Relaxed structures: amorphous Si50Ge12Se38

A learned potential made each cell by melting and quenching, and DFT then relaxed it at 0 K.

A cell of the glass, with its volume free (12 Ge, 38 Se and 50 Si atoms), relaxed in r2SCAN+rVV10:
100
Lattice="13.5065 0 0 0 13.5065 0 0 0 13.5065" pbc="T T T"
Se 4.71 4.654 0.092
Si 4.708 12.626 0.645
Se 10.022 13.002 0.598
Si 7.611 9.046 0.846
Ge 4.032 9.345 0.825
Si 7.863 12.593 1.226
Ge 6.919 4.585 1.279
Si 3.109 5.657 1.328
Si 10.637 8.452 1.533
Si 8.735 7.201 1.61
Se 4.777 1.119 1.786
Si 7.08 1.203 1.826
Si 12.817 4.978 1.842
Se 13.219 11.602 1.772
Se 12.457 1.267 1.997
Si 11.207 3.253 1.962
Se 4.645 11.112 2.328
Si 3.579 7.671 2.413
Si 7.796 10.623 2.493
Si 11.038 12.296 2.583
Si 1.495 4.715 2.801
Si 10.077 10.211 2.9
Se 11.888 6.823 3.021
Se 1.771 8.941 3.168
Si 9.603 6.068 3.443
Se 2.055 2.559 3.452
Se 5.606 7.616 3.458
Si 9.791 3.727 3.743
Si 7.835 2.331 3.756
Si 0.125 1.382 3.985
Se 6.012 3.538 4.445
Se 0.96 12.748 4.544
Se 7.245 10.761 4.759
Si 1.717 5.9 4.869
Si 9.315 9.785 5.064
Ge 10.485 13.229 5.051
Ge 9.127 7.394 5.344
Si 1.48 8.179 5.303
Si 8.338 0.873 5.52
Se 0.168 4.434 5.649
Si 4.992 7.233 5.619
Si 12.044 1.549 5.691
Si 10.693 3.439 5.891
Se 3.659 5.373 5.977
Se 3.98 11.066 6.106
Se 6.297 0.047 6.299
Si 6.93 4.11 6.493
Ge 7.126 6.524 6.548
Si 3.48 8.834 6.502
Si 13.048 8.62 6.596
Si 10.427 11.26 6.58
Si 11.059 7.29 6.726
Si 11.912 5.133 6.901
Si 0.573 12.513 6.862
Se 2.163 2.066 7.017
Ge 8.783 2.674 7.005
Si 12.612 10.791 7.365
Si 0.022 1.191 7.487
Si 2.719 12.101 7.746
Si 5.716 1.301 8.162
Se 5.444 3.586 8.156
Se 0.745 7.467 8.218
Si 3.395 0.788 8.467
Se 9.185 11.56 8.513
Si 7.578 7.378 8.709
Si 4.289 8.889 8.73
Se 6.507 9.462 8.709
Ge 9.986 7.704 8.837
Si 12.378 4.458 9.075
Si 12.537 2.123 9.433
Ge 8.825 2.417 9.427
Se 1.14 4.698 9.551
Si 10.279 9.906 9.736
Si 12.519 10.404 9.704
Se 3.3 10.812 9.673
Se 7.022 0.86 9.98
Se 10.702 0.972 10.129
Ge 10.722 5.799 10.229
Si 0.101 8.391 10.208
Se 6.837 6.02 10.331
Se 3.705 7.462 10.42
Se 2.964 1.532 10.643
Si 0.96 2.71 10.651
Ge 8.716 4.491 10.924
Si 2.181 9.091 11.011
Se 13.14 11.996 11.292
Ge 12.25 6.98 11.711
Se 9.567 9.767 11.951
Se 6.557 12.353 12.838
Se 0.501 3.181 12.872
Se 5.835 8.657 12.943
Si 11.518 8.93 12.945
Se 2.803 12.481 12.865
Si 13.483 5.44 13.122
Si 2.162 10.261 13.076
Ge 10.018 3.325 13.195
Si 13.25 10.589 13.209
Se 1.813 6.774 13.255
Se 7.6 2.469 13.446
Se 8.816 5.701 13.352

A cell of the glass, with its volume free (12 Ge, 38 Se and 50 Si atoms), relaxed in r2SCAN+rVV10:
100
Lattice="13.5429 0 0 0 13.5429 0 0 0 13.5429" pbc="T T T"
Si 11.454 7.476 0.228
Se 4.027 13.439 0.289
Si 13.48 8.667 0.462
Si 12.362 10.711 0.497
Si 6.058 0.722 0.996
Si 6.851 7.021 1.004
Se 4.241 10.041 0.989
Se 3.877 5.121 1.108
Se 11.215 1.768 1.187
Si 1.605 5.554 1.18
Si 7.936 4.954 1.634
Si 8.923 11.157 1.56
Si 11.866 3.96 1.795
Si 8.17 8.837 1.896
Si 1.198 7.702 2.155
Si 4.853 6.839 2.335
Si 10.2 7.635 2.254
Ge 0.64 3.734 2.435
Ge 7.165 12.628 2.421
Si 3.346 8.587 2.531
Se 11.193 11.271 2.518
Ge 1.313 1.187 2.591
Si 10.063 5.319 2.641
Si 5.543 10.919 2.653
Si 5.642 1.984 2.929
Ge 6.686 4.024 3.499
Se 3.491 1.956 3.752
Ge 11.407 9.013 3.769
Se 6.792 9.259 3.763
Se 3.691 11.917 3.764
Si 0.031 8.109 4.195
Si 5.2 5.689 4.326
Si 6.523 0.395 4.393
Se 11.378 2.628 4.609
Si 1.065 4.501 4.637
Si 3.134 9.804 4.582
Si 10.815 4.849 4.767
Se 0.665 0.603 4.964
Si 12.917 6.02 5.195
Se 8.415 1.1 5.429
Se 0.989 9.837 5.39
Ge 4.273 0.183 5.587
Ge 3.291 4.867 5.557
Ge 13.491 2.725 5.742
Ge 7.78 3.442 5.68
Se 9.99 9.246 5.665
Se 6.393 6.607 6.072
Se 4.678 9.882 6.244
Se 9.428 5.005 6.544
Se 2.687 6.783 6.933
Se 4.047 3.139 7.103
Si 4.707 7.763 7.082
Se 11.307 12.571 7.113
Se 12.687 6.129 7.467
Si 10.673 10.428 7.537
Ge 6.355 3.296 7.749
Si 12.996 3.847 7.832
Se 5.824 12.835 8.01
Se 9.615 2.028 8.213
Se 8.676 9.925 8.658
Se 12.285 9.382 8.789
Si 6.722 1.225 8.95
Se 2.825 10.693 8.982
Se 2.107 0.673 9.225
Si 11.3 3.078 9.205
Se 1.285 4.014 9.165
Se 5.59 8.027 9.164
Se 7.299 4.948 9.304
Si 7.558 11.845 9.255
Si 11.204 13.023 9.415
Si 8.908 0.235 9.673
Se 10.641 5.031 10.167
Si 4.392 9.646 10.271
Si 12.204 11.092 10.331
Si 0.857 2.178 10.447
Si 12.23 1.367 10.509
Si 2.504 12.381 10.535
Se 0.493 6.906 10.83
Si 5.977 11.316 10.948
Ge 5.58 1.637 10.993
Se 4.5 3.761 11.407
Si 6.514 4.833 11.482
Si 0.72 11.18 11.467
Si 4.512 13.086 11.604
Si 9.029 0.43 12.023
Se 10.202 8.284 12.02
Se 3.431 8.381 11.973
Si 1.175 8.831 11.977
Si 10.182 4.021 12.165
Si 10.906 10.452 12.194
Se 6.523 7.044 12.255
Si 10.901 1.798 12.417
Se 1.374 3.038 12.525
Si 0.566 5.292 12.565
Si 7.223 1.663 12.776
Se 7.134 10.512 12.758
Si 9.093 11.759 12.839
Si 7.979 3.855 13.062
Ge 11.88 5.175 13.341
Se 0.276 12.363 13.44

A cell of the glass, with its volume free (12 Ge, 38 Se and 50 Si atoms), relaxed in r2SCAN+rVV10:
100
Lattice="13.5473 0 0 0 13.5473 0 0 0 13.5473" pbc="T T T"
Si 5.416 4.245 0.434
Se 3.588 2.773 0.541
Se 4.691 6.418 0.484
Se 11.379 12.857 0.453
Ge 2.129 9.057 0.592
Si 7.131 11.658 0.638
Si 12.227 10.74 0.769
Si 5.978 0.119 0.939
Si 1.971 13.085 1.443
Si 0.876 10.981 1.526
Si 9.011 5.388 1.565
Ge 4.108 10.204 1.627
Ge 7.192 3.881 2.037
Si 12.38 4.083 1.986
Se 8.071 7.476 2.031
Si 4.166 12.612 2.079
Si 5.817 6.973 2.418
Si 7.09 1.566 2.516
Si 2.525 3.195 2.501
Se 12.417 1.886 2.567
Se 8.121 11.07 2.632
Se 11.521 9.71 2.734
Si 1.113 1.306 2.764
Si 0.887 4.825 2.807
Se 1.072 7.125 2.757
Se 10.709 5.164 3.127
Se 9.131 1.013 3.421
Si 4.594 8.678 3.48
Si 13.442 10.683 3.626
Si 5.977 5.095 3.743
Si 4.245 3.515 4.054
Si 5.598 1.57 4.322
Si 4.725 12.967 4.305
Si 2.567 7.84 4.428
Si 6.673 11.526 4.434
Se 12.689 12.552 4.749
Si 1.041 0.401 4.92
Ge 0.487 4.172 5.121
Si 5.849 9.498 5.276
Si 1.117 9.556 5.28
Si 8.531 0.639 5.62
Se 9.487 8.011 5.637
Se 2.946 4.016 5.938
Se 6.663 5.623 5.882
Se 8.221 11.985 6.065
Ge 3.124 13.372 6.11
Se 6.789 1.985 6.247
Se 0.045 2.118 6.19
Si 2.633 6.329 6.272
Si 7.27 7.854 6.254
Si 2.46 11.082 6.437
Se 10.488 1.193 6.66
Ge 0.277 6.057 6.747
Ge 13.192 8.479 6.917
Si 4.507 10.156 7.099
Ge 10.791 8.358 7.601
Se 9.925 4.757 8.121
Se 5.472 11.885 8.284
Si 3.646 6.587 8.373
Se 7.08 7.984 8.547
Ge 1.595 11.482 8.606
Se 0.234 13.479 8.613
Se 4.861 4.691 8.668
Se 10.04 10.336 8.681
Si 4.821 8.551 8.768
Si 10.328 0.913 8.957
Si 13.177 5.579 8.992
Si 0.195 9.602 9.059
Si 11.003 6.49 9.229
Se 8.121 0.423 9.317
Se 3.245 1.723 9.607
Si 10.731 3.182 9.617
Se 13.027 3.425 9.751
Ge 1.756 6.349 9.845
Ge 3.725 11.63 9.939
Si 11.986 12.95 9.933
Si 11.826 10.571 10.107
Si 3.959 3.696 10.528
Se 7.434 4.189 10.559
Se 1.596 8.616 10.669
Ge 4.054 9.363 11.011
Si 3.846 0.166 11.194
Si 9.378 3.492 11.541
Si 7.927 0.276 11.574
Si 10.634 6.903 11.608
Se 2.433 4.98 11.669
Si 5.822 3.285 11.904
Se 0.812 11.66 11.939
Se 9.397 8.725 12.184
Se 8.378 11.702 12.211
Si 12.685 13.307 12.166
Si 5.809 0.941 12.28
Si 11.547 9.587 12.31
Se 0.465 1.616 12.407
Se 12.646 7.551 12.47
Si 2.022 13.52 12.695
Se 9.391 1.58 12.778
Si 10.126 5.099 12.997
Se 12.252 4.299 13.285
Se 5.826 9.934 13.498

A cell of the glass, with its volume free (12 Ge, 38 Se and 50 Si atoms), relaxed in r2SCAN+rVV10:
100
Lattice="13.4679 0 0 0 13.4679 0 0 0 13.4679" pbc="T T T"
Si 12.954 1.434 0.4
Si 11.227 10.519 0.437
Si 4.435 9.152 0.695
Si 9.754 12.388 0.758
Se 1.037 6.552 0.934
Si 5.783 11.073 0.955
Si 0.732 8.823 1.056
Ge 2.454 12.388 1.251
Se 11.31 4.88 1.899
Se 4.505 7.109 1.869
Si 2.571 10.02 1.884
Ge 7.502 1.322 2.148
Se 2.81 3.149 2.235
Se 12.332 9.562 2.2
Si 13.315 5.77 2.711
Si 12.892 2.109 2.784
Se 9.084 13.057 2.853
Ge 3.185 0.853 3.01
Se 8.091 5.44 3.089
Se 7.221 9.308 3.295
Si 5.719 11.054 3.325
Si 10.85 3.149 3.354
Si 8.45 3.211 3.449
Si 0.942 3.811 3.393
Ge 5.569 1.006 3.692
Si 3.57 10.25 3.987
Se 13.385 0.429 4.363
Se 10.593 7.875 4.74
Ge 12.624 6.418 4.941
Se 6.226 12.573 4.95
Se 11.59 11.372 5.025
Si 7.041 5.985 5.09
Si 6.244 8.219 5.078
Se 3.942 8.28 5.146
Se 0.617 8.437 5.149
Si 2.221 0.389 5.201
Ge 6.691 2.687 5.213
Se 5.246 4.592 5.168
Se 1.82 4.302 5.549
Se 11.257 3.442 5.61
Se 2.53 11.573 5.604
Si 12.051 9.244 5.748
Se 8.585 10.623 6.097
Ge 12.04 1.273 6.412
Se 8.63 5.693 6.755
Si 7.083 9.198 7.028
Si 11.375 12.481 7.027
Si 0.649 4.268 7.571
Ge 2.198 0.941 7.655
Si 6.905 2.444 7.675
Si 9.279 11.807 7.906
Si 0.069 2.106 8.106
Se 12.526 5.872 8.08
Si 8.397 7.585 8.074
Si 12.219 9.386 8.073
Se 5.77 0.519 8.253
Se 9.149 2.48 8.268
Se 5.361 10.003 8.349
Se 5.308 6.036 8.488
Si 12.962 11.589 8.57
Se 2.298 8.116 8.894
Si 3.408 2.659 9.049
Si 0.112 7.736 8.954
Ge 1.969 12.068 9.014
Si 5.558 3.803 9.097
Si 10.243 8.622 9.094
Se 2.137 4.6 9.25
Ge 7.59 12.812 9.261
Si 6.916 7.124 9.758
Si 9.658 10.672 9.941
Si 8.98 1.099 10.078
Si 6.117 9.259 10.444
Si 13.197 1.698 10.491
Si 11.639 11.772 10.461
Ge 2.385 9.921 10.636
Si 1.493 0.169 10.888
Ge 11.13 0.56 10.877
Si 7.58 11.081 10.96
Se 3.346 1.577 11.1
Si 10.721 7.674 11.175
Se 10.066 5.482 11.297
Se 13.064 7.401 11.315
Si 6.515 3.811 11.359
Si 7.787 5.81 11.438
Se 3.876 6.579 11.683
Si 4.22 8.859 11.826
Si 8.026 2.126 11.923
Si 0.643 9.336 12.233
Se 13.359 3.175 12.324
Si 12.802 11.24 12.39
Se 9.865 8.846 12.986
Se 4.227 12.181 13.081
Si 0.762 13.03 13.079
Si 10.789 0.814 13.222
Si 7.665 11.917 13.191
Se 6.732 0.666 13.259
Se 5.232 3.787 13.304
Se 9.628 2.813 13.4
Si 5.2 6.081 13.445
Se 7.333 6.868 13.396

A cell of the glass, with its volume free (12 Ge, 38 Se and 50 Si atoms), relaxed in r2SCAN+rVV10:
100
Lattice="13.6754 0 0 0 13.6754 0 0 0 13.6754" pbc="T T T"
Se 11.682 4.35 0.034
Si 7.904 12.294 0.149
Si 11.905 12.549 0.139
Si 6.499 6.459 0.332
Si 8.084 9.922 0.493
Se 2.556 6.438 0.683
Si 4.097 11.177 0.698
Se 8.298 3.029 0.838
Si 6.05 8.677 0.835
Si 9.648 4.868 0.875
Si 1.452 0.044 0.974
Si 1.231 8.237 1.005
Si 9.865 13.029 1.24
Se 12.77 7.252 1.386
Si 11.858 9.406 1.53
Si 6.015 12.371 1.477
Si 5.327 0.951 1.7
Si 13.357 12.686 1.991
Se 10.497 1.42 2.174
Si 9.685 9.633 2.237
Se 6.459 5.361 2.413
Si 3.098 0.717 2.499
Si 8.698 5.869 2.828
Ge 3.697 4.14 2.919
Si 3.496 10.504 2.898
Ge 4.894 8.549 2.965
Si 1.499 9.369 3.06
Si 13.195 10.594 3.08
Si 9.407 11.761 3.137
Si 12.194 0.436 3.377
Si 7.077 11.555 3.537
Se 6.487 1.53 3.637
Si 8.718 8.081 3.637
Ge 3.736 6.435 3.713
Se 12.676 4.182 3.773
Ge 2.248 2.462 4.009
Ge 3.676 12.627 4.083
Si 6.767 9.246 4.212
Si 13.496 2.08 4.439
Se 1.523 7.458 4.492
Si 10.983 12.581 4.63
Si 5.955 13.217 4.716
Se 9.03 4.851 5.019
Se 12.334 10.783 5.208
Si 11.418 4.803 5.521
Si 9.373 7.161 5.666
Se 2.123 12.862 5.878
Se 11.607 7.013 6.111
Ge 2.847 1.427 6.253
Si 6.26 8.636 6.42
Si 10.041 13.308 6.611
Si 2.336 7.733 6.742
Se 8.519 1.339 6.794
Si 13.027 1.837 6.753
Se 4.564 7.031 6.829
Si 6.505 0.153 6.902
Se 9.098 11.216 6.963
Se 1.697 9.842 7.142
Se 11.55 3.519 7.353
Se 8.084 7.648 7.483
Se 5.375 10.451 7.453
Se 1.104 6.032 7.608
Se 4.862 1.542 7.706
Se 11.99 0.032 7.816
Se 1.264 2.12 7.952
Si 7.145 11.828 8.004
Si 1.956 10.323 9.387
Se 11.499 8.512 9.614
Se 3.69 11.752 9.826
Si 0.546 6.436 9.873
Se 10.24 4.878 10.001
Se 0.247 11.739 9.967
Si 7.783 11.405 10.232
Se 6.337 5.507 10.292
Se 7.185 9.222 10.545
Se 10.085 11.689 10.509
Si 11.951 6.486 10.63
Se 1.741 4.84 10.93
Ge 1.618 8.44 10.856
Se 8.754 1.124 11.055
Si 2.017 12.793 11.063
Se 2.003 1.34 11.173
Si 8.339 4.9 11.316
Si 10.707 9.671 11.408
Si 7.307 13.117 11.742
Se 5.162 0.244 11.779
Ge 3 6.659 11.932
Si 8.721 8.776 12.242
Se 12.307 0.501 12.315
Si 7.806 2.78 12.301
Si 5.152 5.572 12.271
Se 4.628 9.488 12.927
Ge 0.879 9.782 12.872
Se 4.119 3.628 13.007
Ge 8.697 6.484 13.039
Si 11.509 6.573 13.012
Si 12.219 10.334 13.089
Ge 0.556 1.854 13.185
Si 5.718 2.002 13.174
Ge 2.153 11.933 13.263

A cell of the glass, with its volume free (12 Ge, 38 Se and 50 Si atoms), relaxed in r2SCAN+rVV10:
100
Lattice="13.4185 0 0 0 13.4185 0 0 0 13.4185" pbc="T T T"
Se 10.399 9.428 0.022
Si 0.54 4.742 0.067
Se 11.744 5.271 0.25
Se 5.1 9.053 0.348
Se 4.782 1.92 0.531
Se 8.413 5.486 0.576
Si 0.044 1.48 0.702
Se 3.045 12.262 0.681
Si 6.87 10.434 0.994
Ge 9.206 3.221 1.108
Si 0.808 12.71 1.125
Si 1.413 8.416 1.197
Si 3.631 3.668 1.343
Si 3.226 10.026 1.299
Ge 12.476 8.955 1.449
Se 10.483 13.053 1.628
Si 1.321 3.257 1.662
Ge 11.344 1.941 1.797
Si 8.809 9.166 1.757
Si 11.733 6.7 2.018
Si 9.374 6.91 2.11
Ge 6.232 12.383 2.318
Se 7.51 2.72 2.76
Ge 8.629 12.709 3.246
Se 4.525 4.526 3.305
Si 12.12 10.433 3.332
Si 0.238 12.186 3.352
Si 1.163 7.763 3.588
Si 3.678 9.969 3.559
Ge 9.727 10.498 3.625
Se 3.878 0.835 3.657
Si 0.516 3.795 3.843
Si 13.038 5.995 3.883
Si 12.113 2.318 4.016
Se 3.388 7.75 4.157
Se 5.749 10.695 4.171
Si 8.401 4.127 4.336
Si 9.256 6.291 4.32
Si 2.093 11.358 4.545
Si 4.139 2.796 4.802
Si 12.859 0.327 5.026
Si 13.243 9.212 4.965
Si 9.292 0.577 5.231
Ge 10.167 2.815 5.216
Se 7.755 7.943 5.206
Si 11.316 6.272 5.523
Si 3.066 13.182 5.547
Si 1.975 3.271 5.696
Si 9.504 9.488 5.793
Se 11.054 12.746 6.164
Se 7.25 0.314 6.318
Si 5.965 2.264 6.334
Si 7.277 4.151 6.366
Si 11.542 8.422 6.379
Se 1.115 10.462 6.398
Ge 1.318 1.087 6.473
Se 5.422 5.683 6.735
Ge 10.857 4.37 6.895
Se 0.993 6.931 6.853
Se 4.805 9.053 7.01
Si 6.591 7.666 7.237
Se 4.412 12.355 7.229
Si 1.391 4.816 7.399
Se 8.45 10.6 7.534
Se 8.732 4.772 8.005
Si 12.764 3.917 8.186
Se 12.066 9.533 8.348
Se 5.125 2.517 8.417
Se 12.445 1.751 8.704
Si 3.989 0.505 8.841
Si 1.701 1.144 8.88
Si 4.68 5.917 9.099
Si 4.321 8.301 9.128
Si 10.024 10.056 9.15
Si 2.591 4.874 9.456
Si 7.247 7.705 9.583
Se 1.259 12.443 9.745
Se 9.389 0.573 9.757
Se 2.289 8.859 9.939
Se 9.4 8.055 10.195
Si 12.396 4.788 10.256
Se 6.503 5.661 10.443
Se 5.934 9.351 10.387
Si 2.405 2.791 10.528
Ge 10.677 12.121 10.46
Se 12.797 7.01 10.614
Si 1.664 6.762 10.758
Se 4.894 13.304 10.808
Se 10.215 4.292 10.853
Si 12.942 12.852 11.107
Si 10.298 2.055 11.336
Ge 4.761 2.334 11.48
Si 0.423 3.48 11.515
Si 12.587 1.588 11.924
Se 7.541 11.481 12.429
Se 8.424 1.926 12.698
Ge 9.844 11.791 12.819
Se 13.176 11.416 12.906
Si 1.937 6.566 13.128
Se 3.989 5.512 13.379
